Relaxed point defects in Tl2CdGeTe4 (I-42m)

Each is one defect in a periodic cell, named by the atoms that it adds and removes. Nearby atoms may have rearranged, and its site needn't be the most stable one. Unless it was free, the lattice is the bulk crystal's, which may come from another functional.

One Te vacancy (Cd6Ge6Te23Tl12, charge +2), loosely relaxed in r2SCAN+rVV10:
47
Lattice="-8.443 8.443 0 8.443 8.443 0 4.2215 4.2215 -10.6527" pbc="T T T"
Tl 4.264 16.69 -10.588
Ge 0.095 16.906 -10.609
Te 1.472 6.981 -9.077
Te 6.982 9.929 -9.103
Te -1.428 9.995 -9.128
Te 1.439 15.374 -8.97
Te 5.695 14.075 -8.759
Te 2.705 11.177 -8.666
Te 2.575 19.453 -8.667
Cd -0.064 8.423 -7.157
Tl 4.126 8.508 -7.15
Cd 8.257 8.348 -7.141
Tl 0.02 12.536 -7.065
Ge 4.218 12.645 -7.116
Tl 8.289 12.679 -7.13
Tl 4.359 16.748 -7.148
Ge -5.036 11.825 -6.381
Te 2.759 14.171 -5.577
Te 2.714 5.69 -5.511
Te 5.679 11.165 -5.53
Te -2.775 11.14 -5.406
Te 1.526 18.352 -5.397
Te 1.52 9.894 -5.249
Te -1.445 6.991 -5.097
Te 7.017 7.083 -4.964
Tl 0.164 4.344 -3.622
Ge 0.09 8.463 -3.565
Tl -4.083 8.59 -3.6
Cd 4.244 12.727 -3.607
Cd 4.264 4.366 -3.472
Ge 8.572 8.575 -3.458
Tl 4.321 8.673 -3.493
Tl 0.219 12.843 -3.526
Te -1.355 9.979 -1.995
Te 1.523 6.987 -1.945
Te 7.089 10.075 -1.927
Te 1.602 15.561 -1.868
Te -2.654 5.703 -1.702
Te 2.777 11.303 -1.595
Te -2.607 14.157 -1.561
Te -5.62 11.255 -1.55
Cd 7.855 7.921 -0.297
Tl -3.994 8.489 -0.124
Tl 4.078 8.54 -0.059
Ge -4.134 4.304 -0.027
Tl 0.016 4.321 -0.036
Cd -0.059 8.375 -0.032

One Te vacancy (Cd6Ge6Te23Tl12, charge +1, atomic moments summing to 0.6 μB), loosely relaxed in r2SCAN+rVV10:
47
Lattice="-8.443 8.443 0 8.443 8.443 0 4.2215 4.2215 -10.6527" pbc="T T T"
Tl 4.296 16.822 -10.625
Ge 0.093 16.918 -10.61
Te 1.477 6.986 -9.054
Te 6.99 9.904 -9.058
Te -1.419 9.986 -9.086
Te 1.466 15.402 -8.978
Te 11.062 11.09 -8.791
Te 2.723 11.191 -8.674
Te 5.714 14.123 -8.729
Tl 4.296 16.783 -7.17
Cd -0.076 8.399 -7.124
Cd 8.367 8.403 -7.078
Tl 4.111 8.502 -7.117
Tl 0.033 12.568 -7.069
Tl 8.297 12.62 -7.101
Ge 4.231 12.663 -7.116
Ge -5.082 11.781 -6.416
Te 2.764 14.178 -5.566
Te 2.722 5.683 -5.506
Te -2.752 11.149 -5.457
Te 5.66 11.166 -5.517
Te 1.576 18.406 -5.275
Te 1.501 9.889 -5.221
Te -1.455 6.969 -5.073
Te 6.929 6.983 -5.091
Tl 0.225 4.34 -3.599
Tl -4.084 8.63 -3.594
Cd 4.222 12.716 -3.592
Tl 0.152 12.839 -3.558
Cd 4.282 4.308 -3.509
Ge 0.072 8.449 -3.537
Ge 8.486 8.487 -3.529
Tl 4.322 8.554 -3.487
Te -1.357 9.985 -1.964
Te 7.003 10.08 -2.007
Te 1.52 6.996 -1.898
Te 1.582 15.476 -1.915
Te -2.671 5.695 -1.687
Te 2.783 11.285 -1.578
Te -2.644 14.161 -1.612
Te -5.615 11.244 -1.532
Cd 7.913 8.014 -0.372
Tl -3.99 8.456 -0.121
Ge -4.142 4.295 -0.007
Tl 0.013 4.335 -0.037
Cd -0.023 8.428 0
Tl 4.14 8.547 -0.01

One Cd vacancy (Cd5Ge6Te24Tl12, charge -2), relaxed in r2SCAN+rVV10:
47
Lattice="-8.443 8.443 0 8.443 8.443 0 4.2215 4.2215 -10.6527" pbc="T T T"
Tl 4.219 8.086 -10.645
Ge 0.032 8.449 -10.603
Tl -0.307 12.693 -10.636
Cd 4.168 12.653 -10.648
Te 6.987 9.931 -9.128
Te 1.474 15.452 -9.086
Te 1.471 6.994 -8.954
Te -1.467 9.9 -9.012
Te 5.694 14.153 -8.755
Te 5.745 5.745 -8.671
Te 2.76 11.186 -8.654
Te 2.741 19.614 -8.708
Ge -4.204 12.658 -7.243
Tl 4.313 8.439 -7.107
Cd 8.387 8.426 -7.117
Tl 8.467 12.552 -7.144
Tl -0.029 12.685 -7.09
Ge 4.256 12.688 -7.117
Tl 4.119 16.95 -7.099
Cd -0.089 8.395 -7.042
Te 2.744 5.681 -5.628
Te -2.759 11.192 -5.58
Te 5.698 11.259 -5.456
Te 2.775 14.133 -5.504
Te 1.467 9.907 -5.187
Te -1.446 15.412 -5.096
Te 1.439 18.314 -5.133
Te -1.481 6.944 -5.047
Cd 4.182 4.214 -3.669
Tl 4.229 8.505 -3.578
Tl 0.016 4.225 -3.531
Tl -4.296 8.367 -3.527
Ge 0.027 8.455 -3.521
Tl 0.112 12.7 -3.504
Cd 4.162 12.654 -3.496
Ge 0 16.872 -3.438
Te -1.468 9.926 -1.971
Te 6.924 9.957 -2.027
Te 1.492 7.005 -1.92
Te 1.484 15.416 -1.917
Te -2.749 14.126 -1.761
Te 2.78 2.782 -1.638
Te -2.743 5.691 -1.582
Te 2.757 11.173 -1.491
Ge -4.181 12.701 -0.056
Tl 4.611 8.465 -0.023
Tl -0.025 12.939 -0.007

One Tl vacancy (Cd6Ge6Te24Tl11, charge -1), relaxed in r2SCAN+rVV10:
47
Lattice="-8.443 8.443 0 8.443 8.443 0 4.2215 4.2215 -10.6527" pbc="T T T"
Tl 0.021 12.67 -10.643
Tl 4.209 16.892 -10.645
Te 1.52 6.998 -9.075
Te -1.453 9.904 -9.083
Te 6.955 9.92 -9.113
Te 1.474 15.438 -9.046
Te -2.712 14.1 -8.798
Te 5.677 14.108 -8.76
Te 2.69 11.204 -8.651
Te 2.76 19.634 -8.636
Tl 4.238 8.447 -7.465
Cd -0.057 8.345 -7.122
Cd 8.377 8.458 -7.125
Ge -4.136 12.662 -7.116
Tl -0.03 12.701 -7.093
Ge 4.21 12.672 -7.115
Tl 4.238 16.882 -7.092
Tl 8.43 12.673 -6.982
Te 2.823 5.694 -5.55
Te -2.716 11.175 -5.488
Te 5.663 11.198 -5.517
Te 2.761 14.155 -5.517
Te 1.454 9.913 -5.253
Te 9.9 9.91 -5.191
Te -1.448 6.945 -5.058
Te -1.478 15.398 -5.136
Tl 4.21 8.448 -3.7
Ge 0.075 8.461 -3.555
Cd -4.281 12.59 -3.556
Cd 4.201 12.656 -3.552
Ge -0.001 16.881 -3.566
Tl -4.219 8.44 -3.523
Tl 0.027 12.66 -3.542
Tl 0.054 4.227 -3.214
Te -1.432 9.907 -1.974
Te 6.938 9.891 -2
Te 1.535 7.008 -1.937
Te 1.457 15.433 -1.941
Te -2.75 14.116 -1.663
Te -2.695 5.662 -1.643
Te 2.758 11.195 -1.553
Te 2.726 2.75 -1.527
Ge -4.167 4.234 -0.009
Ge 4.237 4.236 -0.009
Cd -0.06 8.339 -0.008
Cd 8.357 8.445 -0.014
Tl 4.236 8.451 -0.007

One Ge vacancy (Cd6Ge5Te24Tl12, charge -4), relaxed in r2SCAN+rVV10:
47
Lattice="-8.443 8.443 0 8.443 8.443 0 4.2215 4.2215 -10.6527" pbc="T T T"
Ge 0.051 8.474 -10.63
Cd 4.156 12.583 -10.525
Cd 4.18 4.202 -10.371
Te 6.98 9.918 -9.216
Te 1.456 15.447 -9.158
Te -1.458 9.933 -9.057
Te 1.478 7.032 -8.954
Te 5.765 5.822 -8.757
Te 2.587 19.428 -8.835
Te 5.668 14.152 -8.684
Te 2.759 11.15 -8.516
Cd 8.343 8.403 -7.206
Tl 4.257 8.185 -7.069
Tl 8.743 12.637 -7.149
Tl -0.298 12.66 -7.134
Tl 4.214 17.206 -7.104
Cd -0.139 8.406 -7.028
Ge 4.26 12.685 -7.025
Te 2.543 5.851 -5.477
Te 2.736 14.141 -5.481
Te -2.512 10.99 -5.406
Te 5.74 11.247 -5.421
Te 9.861 9.874 -5.251
Te 1.473 9.89 -5.156
Te -1.436 15.403 -5.112
Te -1.487 6.919 -5.004
Cd -4.187 12.692 -4.038
Tl 0.177 4.358 -3.558
Tl 4.075 8.377 -3.6
Tl -4.121 8.536 -3.593
Tl -0.09 12.432 -3.554
Ge 0.027 8.432 -3.477
Cd 4.17 12.661 -3.506
Ge 0.025 16.887 -3.503
Te 5.676 5.676 -1.902
Te 7.011 9.898 -1.916
Te 1.469 15.481 -1.857
Te 2.838 2.846 -1.823
Te 1.47 7.005 -1.814
Te -1.467 9.839 -1.829
Te -2.742 5.709 -1.61
Te 2.777 11.185 -1.5
Ge 4.275 4.275 -0.169
Tl 0.195 3.911 -0.021
Tl 4.459 8.354 -0.017
Tl -4.52 8.7 -0.002
Tl -0.162 12.831 -0.041

One interstitial Te atom (Cd6Ge6Te25Tl12, charge -2), relaxed in r2SCAN+rVV10:
49
Lattice="-8.443 8.443 0 8.443 8.443 0 4.2215 4.2215 -10.6527" pbc="T T T"
Cd 4.208 12.517 -10.585
Tl 4.124 16.955 -10.584
Te 10.851 11.105 -9.269
Te 5.661 6.02 -9.101
Te 1.47 6.989 -9.071
Te -1.545 9.935 -9.117
Te 7.001 9.949 -9.063
Te 1.425 15.391 -9.068
Te 2.621 11.125 -8.653
Te 5.741 13.955 -8.649
Tl 4.121 8.465 -7.269
Cd -0.122 8.378 -7.15
Te -4.025 11.035 -7.178
Tl 8.712 12.504 -7.192
Cd 8.28 8.309 -7.106
Ge 4.214 12.489 -7.076
Tl 4.045 16.301 -7.09
Tl -0.151 12.456 -7.015
Ge -3.283 13.52 -6.645
Te 2.792 5.811 -5.55
Te 5.719 11.063 -5.49
Te 2.679 13.918 -5.488
Te 1.516 18.265 -5.306
Te 1.451 9.853 -5.208
Te -1.442 6.915 -5.107
Te -1.462 15.269 -5.022
Te -2.325 10.998 -4.788
Tl 0.166 4.186 -3.702
Cd 4.126 4.186 -3.651
Tl 4.143 8.348 -3.637
Tl -4.166 8.456 -3.635
Ge 8.463 8.514 -3.577
Ge -0.007 8.434 -3.507
Cd 4.255 12.5 -3.541
Tl 0.18 12.601 -3.341
Te 6.97 10.08 -2.082
Te 1.478 6.944 -1.929
Te 1.498 15.578 -1.905
Te -2.734 5.732 -1.79
Te 5.689 5.689 -1.813
Te -1.437 9.839 -1.768
Te 2.75 2.823 -1.594
Te 2.741 11.235 -1.51
Tl 4.227 8.529 -0.193
Tl -0.001 4.326 -0.125
Ge 4.274 4.306 -0.05
Ge -4.144 4.334 -0.022
Tl -4.378 8.504 -0.046
Cd 8.299 8.586 -0.032

One interstitial Te atom (Cd6Ge6Te25Tl12, charge -1, atomic moments summing to 0.6 μB), relaxed in r2SCAN+rVV10:
49
Lattice="-8.443 8.443 0 8.443 8.443 0 4.2215 4.2215 -10.6527" pbc="T T T"
Cd 4.241 12.553 -10.595
Tl 4.145 16.946 -10.585
Te 10.817 11.139 -9.305
Te 5.747 5.986 -9.072
Te 1.454 6.996 -9.088
Te -1.537 9.935 -9.112
Te 6.999 9.945 -9.055
Te 1.44 15.384 -9.061
Te 2.663 11.145 -8.665
Te 5.787 13.959 -8.644
Tl 4.132 8.479 -7.264
Te -4.11 11.04 -7.204
Tl 8.686 12.466 -7.183
Cd 8.29 8.303 -7.105
Cd -0.12 8.38 -7.146
Tl -0.093 12.458 -7.052
Ge 4.239 12.509 -7.078
Tl 4.066 16.302 -7.112
Ge -3.33 13.512 -6.625
Te 2.772 5.811 -5.541
Te 5.719 11.058 -5.486
Te 2.708 13.951 -5.49
Te 1.532 18.242 -5.297
Te 1.456 9.855 -5.21
Te -1.453 6.935 -5.098
Te -1.482 15.267 -5.046
Te -2.383 11.042 -4.831
Tl 0.135 4.187 -3.696
Cd 4.079 4.192 -3.618
Tl -4.185 8.44 -3.601
Tl 4.165 8.353 -3.633
Ge 8.461 8.497 -3.569
Ge 0.001 8.438 -3.51
Cd 4.254 12.508 -3.545
Tl 0.193 12.616 -3.388
Te 6.975 10.071 -2.082
Te 1.48 6.946 -1.938
Te 1.485 15.547 -1.904
Te -2.742 5.718 -1.766
Te 5.664 5.67 -1.773
Te -1.412 9.872 -1.797
Te 2.735 2.793 -1.549
Te 2.714 11.235 -1.526
Tl 4.189 8.544 -0.198
Tl -0.015 4.324 -0.115
Tl -4.314 8.473 -0.052
Cd -0.116 0.168 -0.025
Ge -4.169 4.317 -0.032
Ge 4.263 4.28 -0.023

One interstitial Cd atom (Cd7Ge6Te24Tl12, charge +2), loosely relaxed in r2SCAN+rVV10:
49
Lattice="-8.443 8.443 0 8.443 8.443 0 4.2215 4.2215 -10.6527" pbc="T T T"
Tl 4.264 8.375 -10.62
Cd 4.12 12.693 -10.602
Tl 8.529 12.707 -10.646
Tl 4.173 16.995 -10.646
Te -1.503 10.03 -9.205
Te 1.483 7.043 -9.091
Te 6.988 9.97 -9.132
Te 1.509 15.467 -9.085
Te -2.718 14.154 -8.78
Te 5.677 14.199 -8.728
Te 2.789 19.661 -8.69
Te 2.758 11.192 -8.598
Cd -0.198 8.448 -7.343
Cd 8.41 8.457 -7.175
Tl -0.08 12.626 -7.155
Tl 8.508 12.632 -7.166
Tl 4.385 8.451 -7.113
Ge -4.172 12.708 -7.145
Ge 4.249 12.718 -7.133
Tl 4.2 16.956 -7.078
Te 2.765 5.762 -5.62
Te -2.724 11.26 -5.51
Te 2.689 14.162 -5.513
Te 1.414 9.822 -5.35
Te 5.689 11.375 -5.356
Te 9.899 9.99 -5.268
Te -1.246 7.018 -5.18
Te 7 7.026 -5.154
Cd 3.136 11.634 -4.029
Cd 5.082 14.012 -4.036
Cd 4.178 4.314 -3.611
Ge 8.47 8.538 -3.596
Tl -4.29 8.855 -3.57
Tl 0.236 4.285 -3.497
Tl 4.273 8.25 -3.545
Ge 0.095 8.508 -3.482
Tl -0.197 12.812 -3.51
Te -1.444 9.967 -1.987
Te 6.965 9.993 -2.034
Te 1.505 15.517 -2.013
Te 1.508 7.067 -1.846
Te 5.716 5.758 -1.679
Te 2.781 2.817 -1.604
Te -2.61 5.794 -1.455
Te 2.648 11.142 -1.363
Ge -4.192 4.28 -0.065
Cd 8.401 8.479 -0.067
Ge 4.281 4.285 -0.026
Tl -4.185 8.521 -0.034

One interstitial Tl atom (Cd6Ge6Te24Tl13, charge +3), relaxed in r2SCAN+rVV10:
49
Lattice="-8.443 8.443 0 8.443 8.443 0 4.2215 4.2215 -10.6527" pbc="T T T"
Cd 4.256 12.606 -10.588
Tl 8.183 12.571 -10.612
Ge 0.064 16.853 -10.637
Tl 0.381 12.647 -10.541
Cd 2.984 5.134 -10.181
Tl -3.027 11.49 -10.14
Te 6.963 9.821 -9.05
Te 1.595 7.283 -9.024
Te 1.538 15.436 -8.996
Te 5.602 5.664 -8.828
Te -1.287 9.649 -8.824
Te 5.716 14.172 -8.692
Te 2.807 19.591 -8.671
Te 2.82 11.111 -8.624
Tl 8.36 12.542 -7.119
Tl 0.034 12.637 -7.107
Ge 4.251 12.672 -7.102
Cd -0.031 16.8 -7.072
Ge 4.227 4.228 -7.003
Tl 4.39 8.517 -7.032
Tl 4.253 16.758 -6.984
Cd 0.2 8.05 -6.763
Te 2.706 14.109 -5.571
Te 2.691 5.656 -5.498
Te -2.71 11.229 -5.479
Te 5.732 11.233 -5.502
Te 9.88 9.901 -5.177
Te 1.415 9.981 -5.117
Te -1.47 15.325 -5.103
Te -1.495 6.872 -4.924
Tl 4.154 8.402 -3.643
Tl -4.2 8.651 -3.556
Cd 4.141 12.631 -3.6
Ge -0.014 16.859 -3.571
Tl 0.154 4.148 -3.514
Cd 4.179 4.203 -3.496
Ge 0.003 8.482 -3.466
Tl -0.154 12.644 -3.48
Te 6.854 9.929 -2.186
Te 1.634 15.323 -2.229
Te 1.551 7.027 -1.929
Te -1.486 9.892 -1.847
Te -2.799 5.754 -1.729
Te 5.674 5.73 -1.594
Te 2.807 11.135 -1.559
Te -5.638 11.101 -1.498
Tl 0.063 4.473 -0.181
Ge 4.265 12.704 -0.11
Tl -0.021 12.352 -0.033

One interstitial Tl atom (Cd6Ge6Te24Tl13, charge +1), relaxed in r2SCAN+rVV10:
49
Lattice="-8.443 8.443 0 8.443 8.443 0 4.2215 4.2215 -10.6527" pbc="T T T"
Ge 0.137 8.41 -10.557
Tl 0.099 12.571 -10.606
Cd 12.577 12.599 -10.577
Ge 8.388 8.437 -10.547
Tl 4.174 8.483 -10.523
Cd 4.164 12.51 -10.527
Tl 8.445 12.618 -10.445
Tl 4.315 16.886 -9.119
Te -1.299 9.948 -8.983
Te 1.424 15.378 -8.981
Te 1.548 6.938 -8.925
Te 6.934 9.875 -8.935
Te 5.662 5.68 -8.702
Te 5.734 13.987 -8.64
Te 2.721 11.121 -8.49
Te 11.149 11.224 -8.537
Tl -0.046 12.823 -7.341
Ge 4.234 4.263 -7.013
Cd -0.027 8.319 -7.008
Tl 4.285 8.354 -6.963
Ge 4.288 12.563 -6.983
Cd -0.082 16.801 -7.002
Tl 8.416 12.673 -6.927
Tl 4.323 16.822 -6.198
Te 2.743 5.7 -5.427
Te 5.737 11.119 -5.359
Te -2.719 11.266 -5.397
Te 2.809 14.081 -5.413
Te 9.883 9.906 -5.16
Te 1.534 9.774 -5.102
Te -1.459 6.914 -4.982
Te 6.939 6.95 -4.973
Tl 0.197 12.578 -4.25
Cd 4.11 4.18 -3.465
Ge 8.452 8.471 -3.474
Tl 0.002 4.172 -3.416
Ge 0.072 8.371 -3.434
Tl 4.213 8.468 -3.386
Cd 4.21 12.557 -3.436
Tl -4.328 8.64 -3.142
Te -1.445 9.814 -1.857
Te 6.971 9.91 -1.874
Te 1.517 15.47 -1.873
Te 1.511 6.92 -1.817
Te -2.712 5.658 -1.596
Te 2.674 2.738 -1.454
Te 5.541 5.727 -1.548
Te 2.831 11.125 -1.393
Tl -0.086 12.715 -1.335

One interstitial Tl atom (Cd6Ge6Te24Tl13, charge +2, atomic moments summing to 0.6 μB), loosely relaxed in r2SCAN+rVV10:
49
Lattice="-8.443 8.443 0 8.443 8.443 0 4.2215 4.2215 -10.6527" pbc="T T T"
Tl 0.31 12.607 -10.597
Cd 4.231 12.569 -10.568
Tl 8.191 12.568 -10.554
Ge 0.029 16.858 -10.639
Tl -3.227 11.612 -10.44
Cd 2.971 5.172 -10.064
Te 6.948 9.836 -9.054
Te -1.388 9.779 -8.953
Te 1.535 15.434 -9.025
Te 1.509 7.23 -8.891
Te 5.596 5.722 -8.715
Te 5.693 14.19 -8.725
Te 2.777 11.104 -8.617
Te 11.139 11.166 -8.552
Tl 0.02 12.744 -7.133
Ge 4.266 12.659 -7.112
Tl 8.402 12.79 -7.071
Cd -0.034 16.833 -7.098
Ge 4.226 4.224 -7.004
Tl 4.273 8.474 -6.951
Tl 4.208 16.785 -7.037
Cd -0.101 8.418 -6.829
Te 5.801 11.197 -5.57
Te -2.675 11.217 -5.509
Te 2.762 14.092 -5.479
Te 2.724 5.644 -5.433
Te 9.866 9.938 -5.217
Te -1.466 15.335 -5.152
Te 1.477 9.937 -5.069
Te -1.453 6.879 -4.934
Tl -4.164 8.697 -3.629
Cd 4.268 12.518 -3.607
Ge 0.083 16.787 -3.617
Tl 0.149 4.119 -3.461
Tl 4.236 8.318 -3.54
Cd -4.215 12.599 -3.492
Tl -0.165 12.604 -3.53
Ge 0.07 8.42 -3.443
Te 1.798 15.176 -2.497
Te 6.967 9.826 -2.136
Te 1.561 6.962 -1.854
Te -1.455 9.851 -1.857
Te -2.763 5.69 -1.7
Te 5.698 5.708 -1.576
Te 2.86 11.125 -1.55
Te -5.646 11.091 -1.514
Tl 0.016 4.399 -0.063
Tl 0.001 12.392 -0.083
Ge -4.161 4.239 -0.045

One interstitial Ge atom (Cd6Ge7Te24Tl12, charge +4), loosely relaxed in r2SCAN+rVV10:
49
Lattice="-8.443 8.443 0 8.443 8.443 0 4.2215 4.2215 -10.6527" pbc="T T T"
Tl 4.214 8.511 -10.606
Tl 0.005 12.693 -10.58
Tl 4.147 17.048 -10.596
Te 1.514 6.885 -9.106
Te 6.944 10.072 -9.112
Te -1.337 9.978 -9.045
Te 1.367 15.446 -8.949
Te -2.772 14.091 -8.754
Te 5.67 14.15 -8.759
Te 2.678 11.243 -8.632
Te 2.737 19.581 -8.616
Cd 7.757 8.26 -7.174
Tl 8.418 12.671 -7.156
Cd 0.355 8.389 -7.085
Tl 4.108 8.474 -7.115
Ge -4.211 12.66 -7.097
Ge 4.235 12.678 -7.13
Tl 5.417 16.966 -7.1
Tl -0.125 12.613 -6.991
Ge 2.718 16.525 -6.88
Te 2.742 5.654 -5.509
Te -2.806 11.16 -5.451
Te 5.624 11.225 -5.475
Te 2.704 14.155 -5.528
Te 1.338 18.199 -5.336
Te -1.394 6.953 -5.139
Te 1.497 9.986 -5.123
Te 6.825 6.826 -4.996
Cd 4.019 4.118 -3.497
Tl -0.067 4.3 -3.549
Tl -4.236 8.391 -3.476
Tl 4.118 8.356 -3.534
Ge -0.004 8.53 -3.511
Cd 4.245 12.593 -3.46
Ge -0.018 16.728 -3.537
Tl -0.036 12.608 -3.424
Te -1.568 9.943 -1.981
Te 7.064 9.927 -2.05
Te 1.384 6.987 -1.916
Te 1.501 15.368 -1.924
Te 5.675 5.68 -1.715
Te -2.778 5.714 -1.586
Te 2.673 11.212 -1.531
Te 2.723 2.743 -1.393
Tl 4.265 8.494 -0.108
Ge 4.218 4.38 -0.001
Cd 8.374 8.388 -0.01
Cd -0.156 8.452 -0.012
Ge 4.25 12.601 -0.003

One interstitial Ge atom (Cd6Ge7Te24Tl12, charge +2), relaxed in r2SCAN+rVV10:
49
Lattice="-8.443 8.443 0 8.443 8.443 0 4.2215 4.2215 -10.6527" pbc="T T T"
Cd 12.528 12.549 -10.64
Tl 8.431 12.627 -10.63
Tl 4.158 16.925 -10.549
Te -1.304 10.004 -9.158
Te 1.534 6.925 -9.06
Te 6.822 9.963 -9.091
Te 1.243 15.38 -9.104
Te 5.611 5.618 -8.755
Te 5.614 14.157 -8.785
Te 2.682 11.217 -8.607
Te 2.761 19.493 -8.556
Cd 7.861 8.242 -7.157
Tl 8.417 12.699 -7.174
Cd 0.263 8.447 -7.098
Tl 4.157 8.442 -7.055
Ge -4.211 12.614 -7.054
Tl -0.102 12.626 -7.076
Ge 4.223 12.697 -7.116
Tl -3.026 8.597 -7.018
Ge 2.67 16.506 -6.962
Te 2.683 5.655 -5.562
Te 5.696 11.262 -5.5
Te 2.706 14.123 -5.475
Te 9.74 9.772 -5.299
Te -2.728 11.308 -5.324
Te 1.493 10.033 -5.152
Te -1.284 6.944 -5.051
Te -1.586 15.237 -4.989
Tl 4.203 8.457 -3.553
Tl -4.199 8.553 -3.622
Tl 0.05 4.288 -3.492
Cd 4.031 4.277 -3.49
Ge 0.082 8.545 -3.495
Cd 4.257 12.587 -3.487
Ge -0.046 16.755 -3.512
Tl 0.03 12.651 -3.387
Te -1.513 9.943 -1.97
Te 6.944 9.856 -1.997
Te 1.484 7.034 -1.888
Te 1.505 15.425 -1.906
Te -2.736 5.721 -1.658
Te 2.599 2.735 -1.578
Te 5.62 5.69 -1.592
Te 2.767 11.165 -1.511
Ge -4.119 4.182 -0.029
Tl -0.094 4.227 -0.002
Ge 4.059 4.285 -0.045
Tl -4.252 8.443 -0.048
Cd -0.16 8.393 0.001

One interstitial Ge atom (Cd6Ge7Te24Tl12, charge +3, atomic moments summing to 0.6 μB), relaxed in r2SCAN+rVV10:
49
Lattice="-8.443 8.443 0 8.443 8.443 0 4.2215 4.2215 -10.6527" pbc="T T T"
Tl 4.156 8.479 -10.62
Cd 12.557 12.577 -10.647
Tl 4.195 16.955 -10.557
Te 1.535 6.914 -9.078
Te -1.315 9.979 -9.079
Te 6.872 9.994 -9.098
Te 1.264 15.376 -9.053
Te -2.805 14.065 -8.755
Te 5.67 14.156 -8.794
Te 2.686 11.24 -8.619
Te 2.735 19.518 -8.581
Cd 7.83 8.253 -7.155
Tl 8.408 12.672 -7.159
Cd 0.304 8.404 -7.077
Tl 4.14 8.475 -7.075
Ge -4.213 12.629 -7.078
Ge 4.236 12.719 -7.136
Tl -0.083 12.61 -7.023
Ge 2.667 16.615 -7.021
Tl 5.426 16.976 -7.002
Te 2.711 5.659 -5.552
Te 5.655 11.27 -5.494
Te 2.72 14.199 -5.548
Te -2.759 11.243 -5.382
Te 9.748 9.781 -5.292
Te -1.321 6.927 -5.069
Te 1.508 10.006 -5.135
Te -1.604 15.257 -4.995
Cd 4.024 4.218 -3.503
Tl 0.026 4.286 -3.498
Tl 4.166 8.411 -3.535
Tl -4.242 8.456 -3.542
Ge 0.059 8.53 -3.493
Cd 4.218 12.621 -3.498
Ge -0.047 16.747 -3.516
Tl -0.002 12.63 -3.413
Te -1.529 9.934 -1.977
Te 6.984 9.89 -2.007
Te 1.458 7.008 -1.892
Te 1.492 15.391 -1.912
Te -2.766 5.727 -1.628
Te 5.649 5.664 -1.643
Te 2.629 2.738 -1.525
Te 2.736 11.191 -1.529
Ge -4.15 4.177 -0.012
Ge 4.111 4.307 -0.037
Tl -4.271 8.438 -0.002
Cd -0.139 8.422 -0.005
Tl 4.241 8.428 -0.018

Te in place of one Cd atom (Cd5Ge6Te25Tl12, charge +2), relaxed in r2SCAN+rVV10:
48
Lattice="-8.443 8.443 0 8.443 8.443 0 4.2215 4.2215 -10.6527" pbc="T T T"
Tl 0.155 12.638 -10.583
Cd 4.168 12.642 -10.642
Tl 4.23 16.78 -10.62
Ge 0.034 16.877 -10.635
Te 1.505 6.991 -9.086
Te -1.455 9.919 -9.084
Te 6.972 9.918 -9.09
Te 1.502 15.431 -9.019
Te 5.688 14.137 -8.747
Te 2.747 11.18 -8.637
Te -2.732 14.132 -8.64
Te 2.767 19.59 -8.58
Cd -0.029 8.408 -7.119
Cd 8.387 8.434 -7.133
Tl 4.179 8.517 -7.081
Ge 4.247 12.672 -7.087
Tl 8.357 12.767 -7.123
Tl 4.373 16.813 -7.064
Ge -4.182 12.649 -6.984
Tl 0.081 12.628 -7.044
Te 2.738 5.686 -5.499
Te 5.738 11.209 -5.48
Te 2.766 14.184 -5.536
Te -2.732 11.194 -5.409
Te 1.519 18.371 -5.251
Te 6.936 6.94 -5.193
Te 1.488 9.902 -5.19
Te -1.46 6.964 -5.098
Ge 8.444 8.451 -3.715
Tl 0.099 4.267 -3.588
Tl 4.145 8.345 -3.555
Cd 4.165 12.649 -3.581
Cd 4.139 4.194 -3.496
Tl -4.185 8.494 -3.524
Ge 0.031 8.455 -3.549
Tl -0.069 12.592 -3.546
Te 6.924 9.947 -2.14
Te -1.462 9.917 -1.969
Te 1.432 15.388 -2.032
Te 1.471 6.986 -1.924
Te -2.771 5.711 -1.672
Te 2.75 11.199 -1.57
Te -2.746 14.126 -1.618
Te -5.699 11.147 -1.501
Tl -0.023 4.368 -0.054
Ge -4.194 4.239 -0.018
Tl 4.114 8.444 -0.011
Te 8.41 8.479 -0.042

Te in place of one Cd atom (Cd5Ge6Te25Tl12, charge +1, atomic moments summing to 0.6 μB), loosely relaxed in r2SCAN+rVV10:
48
Lattice="-8.443 8.443 0 8.443 8.443 0 4.2215 4.2215 -10.6527" pbc="T T T"
Cd 4.193 12.681 -10.635
Tl 4.286 16.846 -10.619
Tl 0.046 12.645 -10.525
Te 1.535 6.957 -9.082
Te 6.987 9.954 -9.108
Te 1.516 15.448 -9.106
Te -1.403 9.887 -9.032
Te 5.733 14.176 -8.772
Te 2.752 11.213 -8.674
Te 2.898 19.611 -8.646
Te -2.574 14.219 -8.411
Cd 8.491 8.493 -7.178
Cd 0.032 8.392 -7.076
Tl 4.181 8.507 -7.089
Ge 4.29 12.682 -7.107
Tl 8.391 12.664 -7.128
Tl 0.101 12.54 -6.965
Ge -4.077 12.653 -6.973
Tl 4.379 16.804 -7.049
Te 2.775 14.201 -5.572
Te 2.729 5.623 -5.529
Te -1.509 15.301 -5.464
Te -2.721 11.129 -5.355
Te 5.739 11.202 -5.428
Te 1.542 18.331 -5.214
Te -1.457 6.953 -5.098
Te 1.5 9.898 -5.124
Ge 8.314 8.414 -3.753
Tl 0.129 4.22 -3.579
Tl 4.168 8.184 -3.619
Cd 4.142 12.684 -3.59
Cd 4.106 4.146 -3.504
Tl -4.237 8.402 -3.454
Ge 0.019 8.436 -3.524
Tl -0.119 12.643 -3.501
Te 6.766 10.058 -2.39
Te -1.48 9.909 -1.965
Te 1.472 6.982 -1.895
Te 1.271 15.544 -1.811
Te -2.77 5.709 -1.656
Te 5.674 5.69 -1.673
Te 2.753 11.216 -1.575
Te 2.694 2.704 -1.501
Tl 4.154 8.479 -0.06
Ge -4.174 4.218 -0.011
Tl -0.03 4.367 -0.018
Te 8.185 8.627 -0.043
Ge -4.212 12.669 -0.025
